Relaxed crystal structures

TaCd7Sn8Sb8As8 (P1), relaxed in r2SCAN+rVV10:
{"group": "P1", "cell": {"a": 8.939, "b": 11.73, "c": 11.798, "alpha": 63.95, "beta": 112.41, "gamma": 112.34}, "sites": [["Ta", "1a", 0.6123, 0.248, 0.2529], ["Cd", "1a", 0.7679, 0.877, 0.3752], ["Cd", "1a", 0.3592, 0.4985, 0.497], ["Cd", "1a", 0.5072, 0.1234, 0.6218], ["Cd", "1a", 0.111, 0.7451, 0.7544], ["Cd", "1a", 0.2722, 0.3727, 0.8763], ["Cd", "1a", 0.8622, 0.0049, -0.0003], ["Cd", "1a", 0.0137, 0.6274, 0.1278], ["Sn", "1a", 0.2298, 0.8647, 0.3646], ["Sn", "1a", 0.8735, 0.4895, 0.4898], ["Sn", "1a", 0.9782, 0.1106, 0.6126], ["Sn", "1a", 0.6237, 0.7391, 0.7375], ["Sn", "1a", 0.7252, 0.3634, 0.8643], ["Sn", "1a", 0.3728, 0.987, 0.9868], ["Sn", "1a", 0.4884, 0.615, 0.1129], ["Sn", "1a", 0.1214, 0.2407, 0.2337], ["Sb", "1a", 0.2414, 0.2433, 0.4913], ["Sb", "1a", 0.3651, 0.8662, 0.6218], ["Sb", "1a", 0.9982, 0.4878, 0.7508], ["Sb", "1a", 0.1161, 0.1181, 0.8682], ["Sb", "1a", 0.7511, 0.7504, 0.9906], ["Sb", "1a", 0.8519, 0.3688, 0.123], ["Sb", "1a", 0.5009, 1.0025, 0.2437], ["Sb", "1a", 0.617, 0.6211, 0.3686], ["As", "1a", 0.1176, 0.62, 0.3715], ["As", "1a", 0.9976, 0.9942, 0.2442], ["As", "1a", 0.8677, 0.8657, 0.6201], ["As", "1a", 0.739, 0.2416, 0.486], ["As", "1a", 0.615, 0.1204, 0.8659], ["As", "1a", 0.4962, 0.4961, 0.74], ["As", "1a", 0.3863, 0.3647, 0.1249], ["As", "1a", 0.2477, 0.7387, 0.9989]]}

MoCd7Sn8Sb8As8 (P1), relaxed in r2SCAN+rVV10:
{"group": "P1", "cell": {"a": 8.896, "b": 11.694, "c": 11.768, "alpha": 64.16, "beta": 112.37, "gamma": 112.33}, "sites": [["Mo", "1a", 0.6133, 0.2524, 0.2486], ["Cd", "1a", 0.7657, 0.8791, 0.3751], ["Cd", "1a", 0.3594, 0.499, 0.498], ["Cd", "1a", 0.5093, 0.1227, 0.6212], ["Cd", "1a", 0.1103, 0.7467, 0.7542], ["Cd", "1a", 0.2721, 0.3728, 0.8777], ["Cd", "1a", 0.8623, 0.005, 0.0005], ["Cd", "1a", 0.013, 0.6272, 0.1279], ["Sn", "1a", 0.2339, 0.8666, 0.3634], ["Sn", "1a", 0.8707, 0.4903, 0.4871], ["Sn", "1a", 0.9718, 0.1129, 0.6104], ["Sn", "1a", 0.6236, 0.7387, 0.7389], ["Sn", "1a", 0.7284, 0.3638, 0.8665], ["Sn", "1a", 0.3742, 0.9902, 0.9872], ["Sn", "1a", 0.4837, 0.6127, 0.1127], ["Sn", "1a", 0.1236, 0.2376, 0.2394], ["Sb", "1a", 0.2422, 0.2423, 0.4952], ["Sb", "1a", 0.3645, 0.8658, 0.6217], ["Sb", "1a", 0.9983, 0.489, 0.7488], ["Sb", "1a", 0.1146, 0.1188, 0.867], ["Sb", "1a", 0.7494, 0.7495, 0.9923], ["Sb", "1a", 0.8548, 0.3662, 0.1275], ["Sb", "1a", 0.507, 1.0138, 0.2423], ["Sb", "1a", 0.6153, 0.6236, 0.367], ["As", "1a", 0.1177, 0.621, 0.3714], ["As", "1a", 0.9975, 0.9935, 0.2453], ["As", "1a", 0.8666, 0.867, 0.62], ["As", "1a", 0.7302, 0.2444, 0.4748], ["As", "1a", 0.6157, 0.1214, 0.8648], ["As", "1a", 0.4971, 0.4953, 0.7417], ["As", "1a", 0.3852, 0.3595, 0.1284], ["As", "1a", 0.2473, 0.7416, 0.9987]]}

HfCd7Sn8Sb8As8 (P1), relaxed in r2SCAN+rVV10:
{"group": "P1", "cell": {"a": 8.961, "b": 11.766, "c": 11.804, "alpha": 63.87, "beta": 112.27, "gamma": 112.29}, "sites": [["Hf", "1a", 0.6109, 0.2488, 0.2556], ["Cd", "1a", 0.7693, 0.8766, 0.3755], ["Cd", "1a", 0.358, 0.4982, 0.4972], ["Cd", "1a", 0.5081, 0.1221, 0.6217], ["Cd", "1a", 0.1116, 0.7471, 0.7522], ["Cd", "1a", 0.271, 0.3743, 0.8756], ["Cd", "1a", 0.8606, 0.0028, -0.0005], ["Cd", "1a", 0.0126, 0.6264, 0.1263], ["Sn", "1a", 0.2307, 0.8638, 0.3616], ["Sn", "1a", 0.8751, 0.4915, 0.4903], ["Sn", "1a", 0.983, 0.1104, 0.6159], ["Sn", "1a", 0.6231, 0.7393, 0.737], ["Sn", "1a", 0.7247, 0.3636, 0.8617], ["Sn", "1a", 0.3727, 0.9873, 0.9851], ["Sn", "1a", 0.4861, 0.617, 0.1129], ["Sn", "1a", 0.1191, 0.2392, 0.2342], ["Sb", "1a", 0.2437, 0.2433, 0.4915], ["Sb", "1a", 0.3652, 0.8666, 0.6189], ["Sb", "1a", 0.9988, 0.4903, 0.7496], ["Sb", "1a", 0.1181, 0.1188, 0.8704], ["Sb", "1a", 0.7494, 0.7487, 0.9906], ["Sb", "1a", 0.8557, 0.3697, 0.1191], ["Sb", "1a", 0.5009, 0.9997, 0.2403], ["Sb", "1a", 0.6172, 0.6208, 0.3696], ["As", "1a", 0.1162, 0.6186, 0.3703], ["As", "1a", 0.9986, 0.9937, 0.2436], ["As", "1a", 0.8681, 0.867, 0.6201], ["As", "1a", 0.7494, 0.2437, 0.4954], ["As", "1a", 0.6156, 0.1202, 0.8653], ["As", "1a", 0.4961, 0.4964, 0.7398], ["As", "1a", 0.3773, 0.3693, 0.1222], ["As", "1a", 0.2463, 0.7404, 0.9968]]}

RhCd8Sn7Sb8As8 (P1), relaxed in r2SCAN+rVV10:
{"group": "P1", "cell": {"a": 8.917, "b": 11.648, "c": 11.721, "alpha": 63.37, "beta": 112.39, "gamma": 112.69}, "sites": [["Cd", "1a", 0.6122, 0.2504, 0.2505], ["Cd", "1a", 0.772, 0.8882, 0.363], ["Cd", "1a", 0.3649, 0.5104, 0.4886], ["Cd", "1a", 0.5147, 0.1278, 0.6246], ["Cd", "1a", 0.1215, 0.7634, 0.7341], ["Cd", "1a", 0.2688, 0.3825, 0.8684], ["Cd", "1a", 0.8703, 0.0052, 0.0008], ["Cd", "1a", 0.0218, 0.635, 0.1181], ["Rh", "1a", 0.2254, 0.8705, 0.349], ["Sn", "1a", 0.8869, 0.5018, 0.4775], ["Sn", "1a", 0.9832, 0.1202, 0.6084], ["Sn", "1a", 0.62, 0.7512, 0.7232], ["Sn", "1a", 0.7324, 0.3726, 0.8562], ["Sn", "1a", 0.3785, 0.9919, 0.9935], ["Sn", "1a", 0.4839, 0.6202, 0.106], ["Sn", "1a", 0.1237, 0.242, 0.2313], ["Sb", "1a", 0.2497, 0.2514, 0.4868], ["Sb", "1a", 0.3568, 0.8821, 0.5775], ["Sb", "1a", 1.0013, 0.5028, 0.7362], ["Sb", "1a", 0.1227, 0.1241, 0.8654], ["Sb", "1a", 0.7481, 0.7514, 0.9828], ["Sb", "1a", 0.8671, 0.3739, 0.1159], ["Sb", "1a", 0.482, 0.985, 0.2572], ["Sb", "1a", 0.6251, 0.6285, 0.3608], ["As", "1a", 0.1369, 0.648, 0.3591], ["As", "1a", 1.0198, 0.9922, 0.2482], ["As", "1a", 0.8706, 0.8767, 0.6098], ["As", "1a", 0.7505, 0.2505, 0.4932], ["As", "1a", 0.6219, 0.122, 0.8705], ["As", "1a", 0.4989, 0.5032, 0.7338], ["As", "1a", 0.3705, 0.3731, 0.1142], ["As", "1a", 0.2511, 0.7515, 0.9819]]}

MoCd7Sn8Sb8As8 (P1), relaxed in r2SCANh:
{"group": "P1", "cell": {"a": 8.917, "b": 11.698, "c": 11.786, "alpha": 64.12, "beta": 112.28, "gamma": 112.32}, "sites": [["Mo", "1a", 0.614, 0.2518, 0.2482], ["Cd", "1a", 0.7637, 0.8803, 0.3741], ["Cd", "1a", 0.3609, 0.5, 0.4979], ["Cd", "1a", 0.5104, 0.1243, 0.6203], ["Cd", "1a", 0.1107, 0.747, 0.753], ["Cd", "1a", 0.2706, 0.3733, 0.8774], ["Cd", "1a", 0.8628, 0.004, -0.0002], ["Cd", "1a", 0.0124, 0.6269, 0.1271], ["Sn", "1a", 0.2326, 0.8668, 0.3637], ["Sn", "1a", 0.8704, 0.491, 0.4858], ["Sn", "1a", 0.9728, 0.1136, 0.6101], ["Sn", "1a", 0.6239, 0.7393, 0.7386], ["Sn", "1a", 0.7283, 0.364, 0.8659], ["Sn", "1a", 0.3741, 0.9906, 0.9864], ["Sn", "1a", 0.4821, 0.6124, 0.1124], ["Sn", "1a", 0.1241, 0.2373, 0.2398], ["Sb", "1a", 0.2417, 0.2425, 0.4945], ["Sb", "1a", 0.3658, 0.8665, 0.621], ["Sb", "1a", 0.9957, 0.4888, 0.7467], ["Sb", "1a", 0.1153, 0.1187, 0.8661], ["Sb", "1a", 0.7469, 0.7477, 0.992], ["Sb", "1a", 0.8566, 0.3655, 0.1264], ["Sb", "1a", 0.5023, 1.0123, 0.2405], ["Sb", "1a", 0.6161, 0.6237, 0.3657], ["As", "1a", 0.1179, 0.6216, 0.371], ["As", "1a", 0.9972, 0.9938, 0.245], ["As", "1a", 0.8664, 0.8678, 0.6197], ["As", "1a", 0.7331, 0.2454, 0.4746], ["As", "1a", 0.6161, 0.1215, 0.865], ["As", "1a", 0.4981, 0.4958, 0.7423], ["As", "1a", 0.385, 0.3592, 0.1289], ["As", "1a", 0.2477, 0.7424, 0.9978]]}

PdCd8Sn7Sb8As8 (P1), relaxed in r2SCAN+rVV10:
{"group": "P1", "cell": {"a": 8.885, "b": 11.725, "c": 11.67, "alpha": 63.83, "beta": 112.27, "gamma": 112.88}, "sites": [["Cd", "1a", 0.6122, 0.2504, 0.2505], ["Cd", "1a", 0.7766, 0.8919, 0.3595], ["Cd", "1a", 0.3772, 0.5034, 0.4912], ["Cd", "1a", 0.5219, 0.1229, 0.6267], ["Cd", "1a", 0.1275, 0.7639, 0.7352], ["Cd", "1a", 0.276, 0.3836, 0.8694], ["Cd", "1a", 0.8747, 0.0086, 0.0016], ["Cd", "1a", 0.0295, 0.6375, 0.1222], ["Pd", "1a", 0.2185, 0.8639, 0.35], ["Sn", "1a", 0.8965, 0.5, 0.4791], ["Sn", "1a", 0.9894, 0.1203, 0.6089], ["Sn", "1a", 0.629, 0.7487, 0.7252], ["Sn", "1a", 0.74, 0.3727, 0.8582], ["Sn", "1a", 0.3825, 0.9935, 0.9953], ["Sn", "1a", 0.4926, 0.6239, 0.1069], ["Sn", "1a", 0.1269, 0.2489, 0.2296], ["Sb", "1a", 0.2589, 0.2467, 0.4897], ["Sb", "1a", 0.3678, 0.8783, 0.5818], ["Sb", "1a", 1.0101, 0.504, 0.7378], ["Sb", "1a", 0.1286, 0.1262, 0.8662], ["Sb", "1a", 0.7581, 0.7557, 0.9835], ["Sb", "1a", 0.8703, 0.3783, 0.117], ["Sb", "1a", 0.4873, 0.9879, 0.2594], ["Sb", "1a", 0.6388, 0.6303, 0.3634], ["As", "1a", 0.1504, 0.6368, 0.3676], ["As", "1a", 1.028, 1.0038, 0.2456], ["As", "1a", 0.8785, 0.878, 0.6091], ["As", "1a", 0.7572, 0.2502, 0.494], ["As", "1a", 0.6266, 0.1237, 0.8712], ["As", "1a", 0.5077, 0.5021, 0.7355], ["As", "1a", 0.3769, 0.3782, 0.1145], ["As", "1a", 0.2587, 0.7538, 0.9838]]}

ZrCd7Sn8Sb8As8 (P1), relaxed in r2SCAN+rVV10:
{"group": "P1", "cell": {"a": 8.967, "b": 11.756, "c": 11.837, "alpha": 63.68, "beta": 112.26, "gamma": 112.43}, "sites": [["Zr", "1a", 0.6112, 0.2524, 0.2534], ["Cd", "1a", 0.7649, 0.8769, 0.3765], ["Cd", "1a", 0.3598, 0.4995, 0.4989], ["Cd", "1a", 0.511, 0.1226, 0.6236], ["Cd", "1a", 0.1113, 0.7494, 0.7511], ["Cd", "1a", 0.2679, 0.3754, 0.8749], ["Cd", "1a", 0.8612, 0.0016, 0.0005], ["Cd", "1a", 0.0111, 0.6257, 0.1255], ["Sn", "1a", 0.2288, 0.8625, 0.3629], ["Sn", "1a", 0.8736, 0.492, 0.4893], ["Sn", "1a", 0.9824, 0.1117, 0.6175], ["Sn", "1a", 0.6231, 0.7389, 0.7384], ["Sn", "1a", 0.7277, 0.3637, 0.8615], ["Sn", "1a", 0.3737, 0.9884, 0.9866], ["Sn", "1a", 0.4792, 0.6169, 0.1122], ["Sn", "1a", 0.121, 0.2359, 0.2396], ["Sb", "1a", 0.2451, 0.2432, 0.4941], ["Sb", "1a", 0.3656, 0.867, 0.6188], ["Sb", "1a", 0.9982, 0.4932, 0.746], ["Sb", "1a", 0.1189, 0.1188, 0.8715], ["Sb", "1a", 0.7457, 0.7463, 0.9923], ["Sb", "1a", 0.8646, 0.3682, 0.1184], ["Sb", "1a", 0.4966, 0.998, 0.2411], ["Sb", "1a", 0.6161, 0.6215, 0.3683], ["As", "1a", 0.1154, 0.618, 0.3693], ["As", "1a", 0.9956, 0.9921, 0.2449], ["As", "1a", 0.8671, 0.8681, 0.6204], ["As", "1a", 0.7502, 0.2448, 0.4971], ["As", "1a", 0.6163, 0.1193, 0.8666], ["As", "1a", 0.4969, 0.4953, 0.7421], ["As", "1a", 0.3672, 0.3696, 0.1203], ["As", "1a", 0.2437, 0.7436, 0.9947]]}

RuCd8Sn7Sb8As8 (P1), relaxed in r2SCAN+rVV10:
{"group": "P1", "cell": {"a": 8.904, "b": 11.596, "c": 11.749, "alpha": 63.59, "beta": 112.24, "gamma": 112.46}, "sites": [["Cd", "1a", 0.6122, 0.2504, 0.2505], ["Cd", "1a", 0.7741, 0.8876, 0.3644], ["Cd", "1a", 0.3623, 0.516, 0.4889], ["Cd", "1a", 0.5111, 0.129, 0.6225], ["Cd", "1a", 0.1196, 0.7634, 0.7371], ["Cd", "1a", 0.2687, 0.3842, 0.8685], ["Cd", "1a", 0.8699, 0.0075, -0.0022], ["Cd", "1a", 0.0201, 0.6338, 0.1184], ["Ru", "1a", 0.2287, 0.8711, 0.3526], ["Sn", "1a", 0.8818, 0.501, 0.4809], ["Sn", "1a", 0.983, 0.1234, 0.6064], ["Sn", "1a", 0.6213, 0.7529, 0.7246], ["Sn", "1a", 0.7304, 0.3724, 0.8564], ["Sn", "1a", 0.377, 0.9945, 0.9906], ["Sn", "1a", 0.4836, 0.6215, 0.1058], ["Sn", "1a", 0.1265, 0.2428, 0.2312], ["Sb", "1a", 0.2489, 0.2566, 0.4846], ["Sb", "1a", 0.3555, 0.8801, 0.5831], ["Sb", "1a", 0.9994, 0.5028, 0.738], ["Sb", "1a", 0.1213, 0.1266, 0.8626], ["Sb", "1a", 0.748, 0.7517, 0.9834], ["Sb", "1a", 0.8665, 0.3721, 0.116], ["Sb", "1a", 0.4799, 0.9853, 0.2538], ["Sb", "1a", 0.6212, 0.6288, 0.3603], ["As", "1a", 0.1278, 0.6502, 0.3583], ["As", "1a", 1.0222, 0.9919, 0.2454], ["As", "1a", 0.8701, 0.8788, 0.6095], ["As", "1a", 0.748, 0.2515, 0.4922], ["As", "1a", 0.6198, 0.1225, 0.8682], ["As", "1a", 0.4982, 0.5049, 0.7343], ["As", "1a", 0.3717, 0.3744, 0.1134], ["As", "1a", 0.2496, 0.7519, 0.9834]]}

NbCd7Sn8Sb8As8 (P1), relaxed in r2SCAN+rVV10:
{"group": "P1", "cell": {"a": 8.961, "b": 11.738, "c": 11.814, "alpha": 63.81, "beta": 112.46, "gamma": 112.67}, "sites": [["Nb", "1a", 0.607, 0.2581, 0.2447], ["Cd", "1a", 0.7678, 0.8771, 0.3761], ["Cd", "1a", 0.36, 0.5004, 0.498], ["Cd", "1a", 0.5125, 0.1249, 0.6208], ["Cd", "1a", 0.1119, 0.7487, 0.7527], ["Cd", "1a", 0.2677, 0.3744, 0.8751], ["Cd", "1a", 0.8617, 0.0046, -0.0014], ["Cd", "1a", 0.0115, 0.6252, 0.1272], ["Sn", "1a", 0.2336, 0.8667, 0.3633], ["Sn", "1a", 0.8726, 0.4898, 0.4875], ["Sn", "1a", 0.9774, 0.1123, 0.6131], ["Sn", "1a", 0.6236, 0.7389, 0.7384], ["Sn", "1a", 0.7274, 0.3637, 0.8632], ["Sn", "1a", 0.3751, 0.9898, 0.9886], ["Sn", "1a", 0.4828, 0.6174, 0.1127], ["Sn", "1a", 0.1206, 0.2363, 0.2403], ["Sb", "1a", 0.2448, 0.2432, 0.4949], ["Sb", "1a", 0.3665, 0.8671, 0.6208], ["Sb", "1a", 0.9974, 0.4917, 0.7466], ["Sb", "1a", 0.1174, 0.1185, 0.8689], ["Sb", "1a", 0.7484, 0.748, 0.9923], ["Sb", "1a", 0.8597, 0.3655, 0.1225], ["Sb", "1a", 0.5068, 1.0063, 0.2446], ["Sb", "1a", 0.6173, 0.6211, 0.3687], ["As", "1a", 0.1182, 0.6209, 0.3702], ["As", "1a", 0.9976, 0.993, 0.2441], ["As", "1a", 0.8676, 0.8671, 0.6204], ["As", "1a", 0.7401, 0.2432, 0.4824], ["As", "1a", 0.6153, 0.1203, 0.8652], ["As", "1a", 0.4967, 0.4948, 0.7424], ["As", "1a", 0.3683, 0.3688, 0.1217], ["As", "1a", 0.2456, 0.7426, 0.9972]]}

AgCd7Sn8Sb8As8 (P1), relaxed in r2SCAN+rVV10:
{"group": "P1", "cell": {"a": 8.928, "b": 11.667, "c": 11.822, "alpha": 63.44, "beta": 112.15, "gamma": 112.58}, "sites": [["Ag", "1a", 0.611, 0.2518, 0.2531], ["Cd", "1a", 0.7613, 0.8772, 0.3735], ["Cd", "1a", 0.3611, 0.4991, 0.5007], ["Cd", "1a", 0.5187, 0.1275, 0.6249], ["Cd", "1a", 0.1116, 0.7526, 0.7501], ["Cd", "1a", 0.2643, 0.3763, 0.8776], ["Cd", "1a", 0.8634, 0.0013, 0.0019], ["Cd", "1a", 0.0099, 0.6202, 0.1271], ["Sn", "1a", 0.2335, 0.8658, 0.3621], ["Sn", "1a", 0.8725, 0.488, 0.4897], ["Sn", "1a", 0.9775, 0.1159, 0.6133], ["Sn", "1a", 0.6233, 0.7384, 0.7392], ["Sn", "1a", 0.7302, 0.3632, 0.8673], ["Sn", "1a", 0.3741, 0.9874, 0.9911], ["Sn", "1a", 0.476, 0.6103, 0.113], ["Sn", "1a", 0.1236, 0.2412, 0.2364], ["Sb", "1a", 0.2455, 0.2423, 0.4932], ["Sb", "1a", 0.3675, 0.8701, 0.6177], ["Sb", "1a", 0.9957, 0.4951, 0.7442], ["Sb", "1a", 0.1182, 0.1192, 0.8688], ["Sb", "1a", 0.7451, 0.7438, 0.994], ["Sb", "1a", 0.857, 0.3611, 0.1247], ["Sb", "1a", 0.5014, 1.005, 0.2411], ["Sb", "1a", 0.6155, 0.6194, 0.3669], ["As", "1a", 0.1169, 0.6188, 0.3692], ["As", "1a", 0.9977, 0.9938, 0.2453], ["As", "1a", 0.8658, 0.8703, 0.6174], ["As", "1a", 0.7441, 0.2452, 0.4876], ["As", "1a", 0.6167, 0.1185, 0.8689], ["As", "1a", 0.4957, 0.4929, 0.7442], ["As", "1a", 0.3724, 0.3642, 0.1219], ["As", "1a", 0.2433, 0.7417, 0.9947]]}
